Relaxed structures: amorphous SiO2/HfO2 with an oxide layer of 75% Te and 25% Al

Each slab has the added oxide between SiO2 below and HfO2 above. Learned potentials melted, quenched and relaxed it. DFT then relaxed only its middle, for up to 12 steps.

A slab (Al2Hf24O111Si24Te6), relaxed in r2SCAN:
167
Lattice="10.5 0 0 0 10.5 0 0 0 30" pbc="T T F"
O 7.008 1.477 5.445
O 7.602 4.289 5.478
O 7.91 9.407 5.53
O 3.692 1.853 5.645
O 3.615 4.779 5.746
O 8.846 6.849 5.703
O 2.352 7.379 5.821
O 5.194 10.15 5.849
O 0.074 8.82 6.053
O 2.514 9.981 6.147
Si 6.789 10.482 6.089
Si 7.038 2.917 6.215
Si 9.007 8.393 6.256
Si 3.836 0.393 6.399
Si 3.943 3.288 6.4
Si 7.943 5.652 6.35
Si 1.629 8.667 6.542
Si 2.973 6.073 6.568
O 6.534 6.389 6.663
O 5.534 3.272 6.755
O 1.665 5.462 7.319
O 8.116 2.613 7.381
O 2.869 3.189 7.629
O 4.109 6.675 7.574
O 8.678 5.124 7.714
O 6.96 10.434 7.71
O 0.127 3.354 7.933
O 8.649 8.45 7.854
O 3.984 0.674 8.005
Si 5.672 6.67 7.994
Si 1.584 4.051 8.097
Si 9.042 3.619 8.229
O 1.655 8.47 8.168
Si 7.398 9.168 8.63
O 6.181 8.06 8.69
O 5.913 5.393 8.962
Si 3.84 0.583 9.602
O 1.685 4.345 9.698
Si 2.16 8.652 9.666
O 8.873 3.087 9.765
O 2.502 10.206 9.921
O 3.481 7.779 10.008
O 3.639 2.092 10.147
O 7.7 9.696 10.092
O 5.11 10.414 10.389
Si 6.385 5.838 10.495
O 7.698 6.803 10.662
O 1.021 8.054 10.683
Si 9.314 2.337 11.145
O 6.756 4.449 11.135
O 9.676 0.742 11.238
Si 1.342 4.117 11.247
O 5.22 6.543 11.403
Si 3.95 7.513 11.536
O 0.223 3.004 11.591
Te 6.62 0.003 11.658
Si 3.707 2.422 11.735
O 0.556 5.458 11.801
O 2.713 3.68 12.01
Si 7.938 7.711 12.004
O 9.308 8.599 11.97
O 5.268 2.632 12.126
O 8.069 2.606 12.187
O 6.651 8.69 12.227
O 2.808 6.631 12.327
O 3.838 8.908 12.334
Si 6.66 3.442 12.36
Te 0.993 7.202 12.387
O 3.183 1.087 12.478
Si 9.705 10.149 12.502
O 0.76 9.83 13.023
Si 3.906 10.303 13.183
O 5.462 0.148 13.321
O 8.046 6.712 13.268
O 8.685 0.141 13.594
O 6.58 4.108 13.796
O 3.017 10.101 14.522
Si 1.383 9.835 14.576
Te 9.903 2.498 14.794
Hf 7.462 5.614 14.776
O 0.721 0.651 15.249
O 1.184 8.38 15.225
O 8.739 4.048 15.321
O 0.634 3.764 15.54
O 3.577 3.757 15.572
O 5.793 6.106 15.658
O 4.739 8.677 16.116
O 8.678 6.249 16.342
O 4.706 1.389 16.409
O 9.349 1.77 16.415
Te 5.08 3.22 16.487
O 7.648 8.79 16.547
Al 9.867 4.9 16.581
O 0.876 5.879 16.723
O 3.322 6.314 16.851
Te 7.409 0.071 17.008
Hf 2.16 4.25 17.033
Te 5.019 7.118 17.143
Hf 1.651 7.713 17.231
O 1.953 9.896 17.214
Hf 3.921 10.204 17.264
Hf 0.505 0.84 17.379
Al 8.679 7.646 17.401
O 1.706 2.327 17.466
O 10.277 8.261 17.78
O 4.258 3.742 18.128
O 8.867 0.098 18.206
O 9.958 4.14 18.175
O 5.939 10.224 18.22
O 3.707 8.37 18.363
O 2.037 4.697 19.029
O 8.337 7.268 19.045
O 3.622 0.636 19.099
O 1.538 7.328 19.29
O 0.518 0.728 19.391
O 7.231 1.268 19.934
Hf 0.266 4.065 19.944
Hf 10.04 7.653 19.896
Hf 5.442 0.604 20.143
Hf 3.556 4.053 20.229
Hf 9.065 0.728 20.268
Hf 3.217 7.894 20.329
Hf 2.177 0.777 20.528
O 1.942 2.825 20.619
O 4.12 5.96 20.63
O 10.231 5.815 20.744
O 4.682 2.397 20.771
O 9.79 2.498 20.801
O 4.807 9.334 20.814
O 9.681 9.395 20.809
O 2.016 9.37 20.851
O 3.338 0.681 22.43
O 8.588 0.664 22.43
O 3.339 4.175 22.424
O 8.588 4.165 22.424
O 3.338 7.683 22.427
O 8.588 7.668 22.428
O 0.617 0.674 22.626
O 5.867 0.672 22.623
O 0.617 4.172 22.625
O 5.867 4.172 22.619
O 0.615 7.677 22.627
O 5.867 7.675 22.622
Hf 4.752 2.423 22.909
Hf 10.003 2.422 22.911
Hf 4.755 5.924 22.905
Hf 10.005 5.921 22.91
Hf 4.751 9.425 22.912
Hf 10.001 9.424 22.914
Hf 2.088 0.677 24.017
Hf 7.337 0.667 24.014
Hf 2.093 4.175 24.012
Hf 7.34 4.167 24.009
Hf 2.09 7.678 24.014
Hf 7.338 7.668 24.012
O 0.942 2.427 24.442
O 3.386 2.43 24.385
O 6.191 2.421 24.437
O 8.632 2.416 24.382
O 0.948 5.926 24.437
O 3.388 5.927 24.378
O 6.195 5.921 24.433
O 8.637 5.912 24.383
O 0.94 9.429 24.443
O 3.383 9.429 24.387
O 6.19 9.42 24.44
O 8.632 9.413 24.388

A slab (Al2Hf24O111Si24Te6), relaxed in r2SCAN:
167
Lattice="10.5 0 0 0 10.5 0 0 0 30" pbc="T T F"
O 0.666 5.363 5.342
O 9.705 2.914 5.423
O 2.442 7.147 5.711
O 4.953 0.424 5.782
O 10.183 0.298 5.851
O 7.594 1.298 5.862
O 0.193 8.203 5.948
O 2.316 9.972 5.948
Si 9.18 1.547 6.2
Si 10.303 4.247 6.157
O 4.221 5.457 6.19
Si 0.956 6.766 6.165
O 5.508 2.968 6.317
O 4.506 8.368 6.41
Si 0.749 9.684 6.414
Si 6.073 1.426 6.464
O 6.653 5.391 6.455
Si 3.874 9.891 6.485
O 9.153 5.271 6.616
Si 3.725 6.947 6.647
Si 5.353 4.503 6.834
O 0.578 3.699 7.478
Si 7.882 5.614 7.46
O 9.308 1.839 7.799
O 0.909 6.389 7.764
O 6.154 0.969 8.03
O 0.769 9.697 8.047
O 3.804 10.355 8.049
O 7.91 7.113 8.111
O 3.369 6.848 8.243
O 5.13 4.514 8.455
Si 10.492 2.656 8.574
O 7.689 4.542 8.682
Si 2.011 6.292 8.95
Si 4.909 0.551 8.999
O 1.204 1.643 8.952
Si 1.052 0.073 9.378
Si 6.31 4.738 9.554
O 2.212 4.826 9.684
O 4.432 1.89 9.765
O 9.855 3.428 9.819
Si 7.749 7.228 9.756
O 6.476 6.252 10.129
O 1.514 7.229 10.169
O 5.027 9.949 10.176
O 2.325 10.077 10.246
O 10.201 0.044 10.275
O 7.439 8.672 10.427
O 9.098 6.701 10.565
O 6.028 3.743 10.775
Si 3.668 9.599 11.015
Si 4.853 2.675 11.117
Si 2.273 4.419 11.279
O 3.673 8.021 11.328
Si 9.825 3.474 11.431
O 3.501 3.414 11.616
Si 2.246 7.296 11.627
Si 9.901 0.492 11.803
O 0.878 3.786 11.827
O 9.325 2.019 11.942
O 8.782 4.617 11.986
Si 7.555 8.917 12.049
O 2.544 5.779 12.125
Si 8.944 6.256 12.137
O 5.535 1.718 12.236
O 8.798 9.918 12.344
O 3.763 10.378 12.442
O 0.76 0.418 12.642
O 7.839 7.383 12.675
O 1.395 8.146 12.653
O 6.26 9.619 12.726
Si 5.202 0.335 13.054
O 10.118 6.257 13.292
Hf 1.13 9.564 14.006
O 5.144 0.762 14.617
O 9.844 8.515 14.668
O 7.738 0.218 14.949
O 2.831 9.437 14.937
Te 10.105 6.56 15.191
O 0.058 0.377 15.278
O 0.225 4.651 15.451
Al 9.135 9.864 15.524
O 1.348 7.122 15.598
Te 7.289 1.818 15.783
Te 1.956 4.178 16.13
Te 5.533 5.391 16.084
O 4.092 6.554 16.278
O 1.588 2.375 16.444
Te 4.267 0.597 16.503
Hf 2.901 8.234 16.56
O 8.839 2.034 16.806
O 4.654 9.327 16.774
O 4.748 3.891 16.917
O 6.088 1.094 17.104
Hf 0.197 1.075 17.191
O 1.697 9.828 17.235
O 9.157 9.892 17.247
O 6.514 5.588 17.644
O 1.682 4.876 17.82
O 3.444 0.674 18.706
O 3.173 8.081 18.683
O 0.146 2.662 18.813
O 7.359 8.307 18.908
O 7.028 2.945 18.973
O 0.18 8.106 18.987
O 0.241 0.194 19.101
Hf 5.434 4.231 19.057
Te 8.933 4.149 19.158
Hf 9.02 9.314 19.169
Hf 2.062 9.749 19.239
O 3.535 3.518 19.257
Al 1.819 4.32 19.553
O 10.477 5.11 19.867
O 5.187 5.992 19.969
O 7.777 5.378 20.071
O 8.626 0.478 20.364
Hf 3.668 1.805 20.448
O 2.209 5.872 20.398
Hf 6.971 7.194 20.434
Hf 3.698 7.242 20.46
O 5.353 0.695 20.551
Hf 0.178 1.645 20.551
Hf 6.982 1.681 20.575
Hf 0.382 6.978 20.552
O 1.99 0.626 20.818
O 8.957 3.089 20.843
O 1.702 3.147 20.952
O 5.427 3.233 20.973
O 8.95 8.062 20.963
O 5.349 8.32 21.037
O 1.922 8.405 20.982
O 0.127 1.968 22.642
O 3.63 1.966 22.637
O 7.129 1.97 22.637
O 0.136 7.219 22.624
O 3.63 7.217 22.635
O 7.129 7.22 22.628
O 0.135 4.494 22.826
O 3.633 4.494 22.827
O 7.133 4.497 22.825
O 0.133 9.749 22.821
O 3.634 9.745 22.834
O 7.131 9.747 22.828
Hf 1.883 3.378 23.121
Hf 5.383 3.38 23.116
Hf 8.882 3.382 23.122
Hf 1.882 8.631 23.113
Hf 5.383 8.632 23.118
Hf 8.883 8.634 23.107
Hf 0.132 0.713 24.222
Hf 3.633 0.717 24.223
Hf 7.133 0.718 24.221
Hf 0.136 5.971 24.21
Hf 3.634 5.965 24.218
Hf 7.134 5.97 24.213
O 1.882 2.01 24.597
O 5.38 2.011 24.592
O 8.876 2.014 24.599
O 1.885 4.82 24.642
O 5.384 4.818 24.641
O 8.884 4.825 24.64
O 1.877 7.263 24.588
O 5.386 7.26 24.59
O 8.884 7.265 24.578
O 1.879 10.068 24.641
O 5.385 10.068 24.649
O 8.885 10.07 24.638

A slab (Al2Hf24O111Si24Te6), relaxed in r2SCAN:
167
Lattice="10.5 0 0 0 10.5 0 0 0 30" pbc="T T F"
O 8.241 4.316 5.45
O 5.349 4.508 5.582
O 0.232 5.026 5.569
O 10.277 2.437 5.971
O 2.716 5.594 5.983
O 0.695 7.567 6.04
Si 9.689 3.949 6.155
O 0.072 10.287 6.218
Si 6.854 4.629 6.265
O 8.18 1.117 6.412
Si 1.188 6.043 6.387
O 2.595 9.152 6.399
Si 3.985 4.705 6.508
O 5.634 1.477 6.631
O 3.477 3.138 6.747
Si 0.996 9.025 6.706
Si 9.772 1.103 6.77
O 6.851 6.189 6.774
O 5.046 8.304 7.211
Si 7.044 1.832 7.326
Si 4.295 1.884 7.444
O 6.988 3.467 7.416
Si 3.743 9.258 7.548
Si 5.669 6.847 7.714
O 3.729 0.395 7.761
O 9.613 4.097 7.783
O 4.532 5.652 7.758
O 0.929 5.877 7.998
O 0.747 9.041 8.317
O 9.845 1.242 8.421
O 7.288 1.22 8.823
O 4.702 2.615 8.828
Si 10.188 5.199 8.821
O 3.22 8.6 8.941
O 8.946 6.193 9.105
O 6.398 7.083 9.139
Si 8.71 1.202 9.581
Si 1.715 8.732 9.607
Si 7.709 6.632 9.994
O 0.242 4.608 10.177
Si 3.996 2.669 10.325
O 1.476 7.266 10.289
O 2.772 3.779 10.4
O 8.93 2.538 10.469
O 8.669 10.451 10.608
O 3.264 1.353 10.803
O 1.574 9.781 10.805
O 7.286 5.412 10.969
O 8.344 7.774 10.963
Si 1.396 4.113 11.181
O 5.231 3.059 11.342
Al 2.42 0.328 11.915
Si 1.683 6.974 11.874
Si 9.449 2.644 11.996
O 0.585 2.918 11.995
Te 4.926 8.732 12.141
O 1.708 5.358 12.18
Si 8.196 10.413 12.185
O 6.584 10.16 12.339
O 3.063 7.6 12.45
Si 9.141 7.709 12.391
Si 7.665 5.119 12.511
O 0.225 7.408 12.527
O 8.775 3.958 12.676
O 3.911 10.147 12.661
O 8.875 1.317 12.754
Si 5.328 3.378 12.92
O 8.936 9.188 12.989
O 6.262 4.689 13.189
O 8.328 6.477 13.156
O 3.809 3.75 13.349
O 1.606 0.779 13.43
O 5.994 2.216 13.848
O 5.467 8.1 13.856
Te 5.709 0.593 14.823
Te 2.658 3.732 14.886
O 7.591 0.133 14.98
Si 1.98 0.728 14.991
Te 4.518 6.71 15.01
Te 10.098 5.464 15.17
O 2.889 9.889 15.232
O 3.145 1.936 15.274
O 8.439 4.822 15.728
O 6.11 6.166 15.683
O 9.384 7.119 15.795
O 3.813 4.691 15.938
O 0.907 0.896 16.181
Al 7.764 6.434 16.328
Te 8.613 9.638 16.277
O 0.722 4.666 16.444
O 4.196 8.013 16.424
O 5.718 1.287 16.5
O 1.482 7.982 16.522
Si 2.766 8.92 16.512
O 7.303 8.282 16.637
O 7.991 0.012 17.824
O 2.674 9.782 17.89
O 7.428 6.101 18.063
O 2.157 2.799 18.157
Hf 0.961 1.109 18.301
O 10.158 2.698 18.325
O 7.4 2.867 18.306
O 10.382 9.673 18.297
O 4.906 2.844 18.427
O 2.137 6.136 18.354
O 4.934 6.185 18.399
O 10.125 6.259 18.365
O 5.302 9.748 18.424
Hf 6.192 1.187 18.53
Hf 0.94 7.821 18.532
Hf 6.063 7.886 18.486
Hf 0.937 4.458 18.576
Hf 6.164 4.47 18.741
O 7.675 8.14 19.639
O 2.377 0.899 19.818
Hf 3.456 2.716 19.803
Hf 8.785 2.75 19.806
Hf 3.489 6.207 19.843
Hf 8.779 6.283 19.816
Hf 3.68 9.775 19.776
Hf 8.938 9.86 19.799
O 2.423 8.091 19.913
O 7.624 0.967 20.04
O 2.364 4.431 20.11
O 7.608 4.583 20.136
O 4.893 1.024 20.242
O 10.191 0.997 20.205
O 10.135 4.502 20.235
O 4.937 7.972 20.245
O 4.891 4.521 20.323
O 10.131 7.999 20.281
O 3.76 2.762 21.931
O 9.009 2.756 21.931
O 3.758 6.257 21.931
O 9.008 6.26 21.931
O 3.757 9.756 21.93
O 9.008 9.758 21.932
O 1.039 2.757 22.127
O 6.287 2.757 22.129
O 1.037 6.253 22.128
O 6.287 6.259 22.126
O 1.035 9.756 22.128
O 6.288 9.758 22.128
Hf 5.175 1.007 22.412
Hf 10.424 1.007 22.413
Hf 5.173 4.508 22.414
Hf 10.424 4.505 22.414
Hf 5.173 8.008 22.413
Hf 10.423 8.004 22.413
Hf 2.511 2.756 23.517
Hf 7.761 2.757 23.518
Hf 2.511 6.254 23.517
Hf 7.759 6.257 23.516
Hf 2.51 9.755 23.515
Hf 7.761 9.757 23.518
O 1.366 1.007 23.94
O 3.808 1.008 23.883
O 6.615 1.007 23.943
O 9.058 1.01 23.889
O 1.364 4.505 23.944
O 3.807 4.51 23.889
O 6.614 4.509 23.941
O 9.055 4.508 23.886
O 1.367 8.005 23.938
O 3.808 8.007 23.888
O 6.616 8.01 23.94
O 9.059 8.007 23.889

A slab (Al2Hf24O111Si24Te6), relaxed in r2SCAN:
167
Lattice="10.5 0 0 0 10.5 0 0 0 30" pbc="T T F"
O 6.974 1.133 5.377
O 1.548 0.157 5.601
O 4.211 0.313 5.558
O 9.504 0.503 5.567
O 8.792 3.213 5.567
Si 8.408 1.641 5.966
O 10.424 8.464 6.095
Si 5.689 0.572 6.228
O 9.564 5.928 6.215
Si 2.854 0.858 6.273
O 3.076 2.492 6.348
Si 0.152 10.073 6.261
Si 8.686 4.574 6.512
O 7.142 5.053 6.494
O 6.045 9.573 6.722
Si 9.586 7.378 6.992
O 4.683 4.481 7.111
O 8.088 7.968 7.091
O 5.433 1.809 7.264
Si 4.251 2.934 7.41
O 8.391 1.663 7.6
Si 5.97 5.375 7.557
O 5.741 6.997 7.636
Si 6.633 8.383 7.635
O 2.651 0.529 7.883
O 0.504 2.255 7.939
O 0.215 10.229 7.896
O 9.149 4.119 8.006
Si 9.465 2.589 8.402
Si 1.196 0.878 8.517
O 10.138 7.206 8.525
O 3.826 2.789 8.95
O 6.43 4.784 8.993
O 6.766 9.087 9.077
O 9.267 2.28 9.959
O 1.971 4.157 10.001
O 1.038 0.975 10.143
Si 10.353 6.937 10.074
Si 3.42 3.514 10.307
Si 6.276 9.901 10.369
O 10.223 5.368 10.527
Si 6.069 4.85 10.566
O 1.33 7.398 10.617
O 4.861 10.389 10.634
O 4.463 4.678 10.694
O 9.25 7.769 10.935
Si 10.385 1.774 11.019
Si 0.925 4.485 11.186
O 6.429 6.3 11.211
O 6.813 3.694 11.441
O 7.468 10.188 11.382
O 3.293 2.453 11.51
O 0.42 3.085 11.796
O 9.699 0.836 12.106
Si 1.649 6.99 12.172
O 1.734 5.37 12.283
Si 9.296 7.751 12.562
Si 8.402 0.057 12.682
O 2.95 7.755 12.703
Si 6.582 6.473 12.835
Te 3.895 1.507 13.049
O 0.303 7.359 13.018
Si 6.656 3.568 13.088
O 8.13 6.81 13.139
O 9.032 9.178 13.227
O 5.547 7.626 13.32
O 5.383 2.608 13.414
O 6.239 5.079 13.552
O 7.943 3.05 13.848
O 7.643 0.694 13.918
Si 4.032 7.616 13.911
O 2.752 2.247 14.236
O 3.724 6.175 14.585
O 3.763 8.94 14.855
O 9.87 1.902 14.978
Si 8.189 1.835 15.104
Te 0.858 0.818 15.459
O 9.672 5.846 15.64
Te 10.196 7.837 15.928
O 6.167 8.99 16.046
O 7.792 3.11 16.25
O 5.098 4.074 16.209
Te 3.622 5.22 16.269
O 8.05 0.712 16.363
O 0.146 9.803 16.359
Te 4.454 9.259 16.669
Te 9.489 4.385 16.808
O 4.635 0.635 16.896
Al 7.557 9.649 16.901
O 1.187 1.735 17.014
O 8.582 8.136 16.972
O 4.475 6.667 17.069
O 1.05 7.249 17.068
Al 6.495 3.925 17.313
O 7.858 5.16 17.49
O 10.077 5.359 18.544
O 7.008 10.136 18.525
O 6.403 2.504 18.617
O 5.756 4.897 18.683
O 2.75 0.173 18.802
O 9.729 2.73 18.85
O 2.842 5.385 18.782
O 9.868 0.205 18.885
Hf 4.414 1.402 18.864
O 2.877 2.695 18.877
O 6.385 7.593 18.929
Hf 8.231 6.717 18.986
O 2.939 7.908 19.001
Hf 1.086 1.379 19.097
Hf 1.213 6.736 19.133
O 9.916 7.823 19.125
Hf 8.17 1.291 19.173
Hf 4.576 6.554 19.242
O 4.802 10.427 20.189
O 8.068 5.175 20.301
Hf 6.46 9.16 20.345
Hf 6.259 3.919 20.385
Hf 2.826 4.062 20.384
Hf 9.849 4.066 20.364
Hf 2.901 9.337 20.391
Hf 9.901 9.347 20.447
O 1.06 5.216 20.583
O 4.654 2.611 20.74
O 1.135 10.463 20.65
O 8.101 10.482 20.729
O 1.07 2.675 20.772
O 8.029 2.654 20.801
O 4.552 5.203 20.792
O 8.108 7.895 20.817
O 1.196 7.95 20.849
O 4.675 7.962 20.856
O 2.86 3.812 22.501
O 6.372 3.81 22.504
O 9.868 3.812 22.504
O 2.864 9.059 22.496
O 6.372 9.059 22.498
O 9.867 9.06 22.497
O 2.862 1.283 22.696
O 6.368 1.282 22.693
O 9.865 1.283 22.698
O 2.866 6.532 22.696
O 6.364 6.53 22.692
O 9.864 6.531 22.697
Hf 1.114 2.399 22.987
Hf 4.615 2.396 22.98
Hf 8.117 2.4 22.985
Hf 1.114 7.646 22.978
Hf 4.616 7.646 22.981
Hf 8.115 7.648 22.979
Hf 2.863 5.06 24.088
Hf 6.365 5.062 24.087
Hf 9.864 5.061 24.09
Hf 2.864 10.307 24.083
Hf 6.367 10.311 24.083
Hf 9.864 10.308 24.084
O 1.114 0.954 24.514
O 4.615 0.955 24.506
O 8.114 0.957 24.512
O 1.117 3.764 24.464
O 4.612 3.765 24.452
O 8.12 3.766 24.462
O 1.113 6.207 24.511
O 4.616 6.208 24.514
O 8.111 6.209 24.51
O 1.117 9.011 24.453
O 4.616 9.014 24.451
O 8.118 9.014 24.454

A slab (Al2Hf24O111Si24Te6), relaxed in r2SCAN:
167
Lattice="10.5 0 0 0 10.5 0 0 0 30" pbc="T T F"
O 3.003 5.303 5.373
O 2.218 7.992 5.407
O 0.328 6.162 5.607
O 0.389 10.054 5.644
O 3.007 0.001 5.936
O 3.948 2.685 5.927
Si 1.937 6.441 5.912
O 8.006 0.011 6.065
O 9.13 8.247 6.133
Si 4.059 4.326 6.22
O 5.602 4.932 6.154
Si 1.809 9.397 6.169
O 8.254 5.712 6.371
Si 9.46 9.825 6.428
Si 9.542 6.713 6.485
Si 3.913 1.186 6.646
O 5.473 0.71 6.802
Si 6.841 5.403 7.151
Si 6.946 0.243 7.308
O 2.064 6.485 7.537
O 3.537 4.511 7.7
O 1.465 8.93 7.732
O 9.767 10.467 7.918
O 6.519 6.773 7.974
O 10.076 6.903 8.011
O 3.166 1.264 8.091
O 7.048 4.171 8.206
O 6.835 9.361 8.178
O 7.665 1.368 8.259
Si 1.074 7.456 8.372
Si 9.141 1.09 8.934
Si 6.793 7.977 9.033
O 10.055 2.446 9.169
Si 3.819 4.199 9.33
Si 3.276 1.154 9.683
Si 6.923 4.387 9.828
O 1.406 7.435 9.937
O 8.159 7.863 9.9
O 3.588 2.729 9.983
O 5.319 4.447 9.967
O 5.549 8.231 10.027
O 2.855 5.243 10.076
O 4.311 10.466 10.092
O 8.936 0.201 10.249
O 1.872 0.853 10.455
O 7.912 3.263 10.501
Si 9.53 3.01 10.662
O 7.359 5.645 10.788
Si 2.457 6.595 10.839
Si 4.438 9.057 11.049
O 10.442 4.265 11.092
Si 8.191 6.98 11.252
O 3.714 7.474 11.288
O 9.674 6.656 11.735
Si 9.394 0.329 11.765
Si 1.833 0.147 11.928
O 9.615 1.954 11.922
O 2.995 9.566 12.014
O 0.287 10.101 12.137
O 1.723 6.118 12.239
O 5.495 9.406 12.307
O 7.452 7.711 12.515
O 8.149 10.269 12.629
Te 0.145 5.238 12.749
Si 6.946 9.194 12.982
O 2.071 1.249 13.093
O 5.012 6.072 13.433
Te 5.966 4.458 13.469
O 1.282 3.73 13.56
Te 3.852 7.458 14.14
Si 1.477 2.267 14.179
O 4.9 3.312 14.473
O 6.768 9.425 14.568
O 7.276 4.892 14.736
O 0.089 1.637 14.806
O 2.664 6.122 14.75
Te 8.967 0.764 15.231
O 0.133 6.999 15.316
O 9.778 9.493 15.367
O 2.523 2.241 15.46
O 4.869 7.658 15.722
Si 1.615 6.712 15.928
O 7.523 7.245 15.919
Al 6.451 8.761 16.154
Te 3.927 3.263 16.271
Si 7.206 5.609 16.277
O 2.362 8.13 16.271
Te 9.361 8.055 16.636
O 4.909 1.889 16.936
O 5.742 5.279 16.866
O 8.931 1.298 16.962
O 8.528 5.238 17.069
O 1.672 5.606 17.058
O 7.889 9.329 17.236
Al 3.821 8.313 17.283
O 5.244 9.459 17.254
O 3.884 7.008 18.526
O 3.144 9.426 18.601
O 10.46 9.417 18.599
Hf 8.759 0.281 18.811
Hf 4.948 0.375 18.758
O 10.377 4.154 18.845
O 3.432 4.312 18.77
O 6.848 1.104 18.869
O 0.001 1.408 18.908
O 3.192 1.462 18.864
O 6.92 4.077 18.88
O 6.941 6.704 18.862
O 10.343 6.673 18.902
Hf 1.528 5.297 19.034
Hf 5.262 5.344 19.018
Hf 8.643 5.262 19.136
Hf 1.581 0.146 19.256
O 5.265 9.212 20.074
O 8.476 9.15 20.115
Hf 6.879 2.667 20.326
Hf 3.434 8.043 20.279
Hf 10.312 8.071 20.273
Hf 10.385 2.784 20.378
Hf 3.411 2.862 20.363
Hf 6.861 7.963 20.373
O 1.653 3.889 20.582
O 5.16 3.921 20.572
O 1.844 6.631 20.602
O 1.608 9.152 20.612
O 8.663 1.333 20.704
O 5.066 1.39 20.707
O 8.63 3.856 20.651
O 5.099 6.656 20.769
O 8.646 6.66 20.813
O 1.635 1.366 20.869
O 6.893 2.518 22.448
O 10.394 2.519 22.448
O 3.396 7.765 22.435
O 6.899 7.769 22.434
O 10.403 7.765 22.432
O 3.396 2.517 22.451
O 3.399 5.236 22.634
O 6.898 5.239 22.627
O 10.398 5.238 22.632
O 3.397 10.49 22.639
O 6.896 10.492 22.642
O 10.399 10.492 22.636
Hf 1.648 1.106 22.93
Hf 5.147 1.107 22.934
Hf 8.648 1.107 22.931
Hf 1.649 6.353 22.915
Hf 5.148 6.354 22.913
Hf 8.648 6.356 22.913
Hf 3.398 3.771 24.033
Hf 6.897 3.774 24.028
Hf 10.396 3.772 24.03
Hf 3.397 9.014 24.022
Hf 6.898 9.016 24.024
Hf 10.399 9.015 24.02
O 1.643 2.472 24.405
O 5.149 2.475 24.408
O 8.645 2.478 24.404
O 1.648 4.915 24.448
O 5.149 4.92 24.448
O 8.645 4.921 24.447
O 1.647 7.717 24.39
O 5.151 7.722 24.386
O 8.65 7.723 24.386
O 1.648 10.159 24.452
O 5.144 10.163 24.457
O 8.651 10.164 24.452
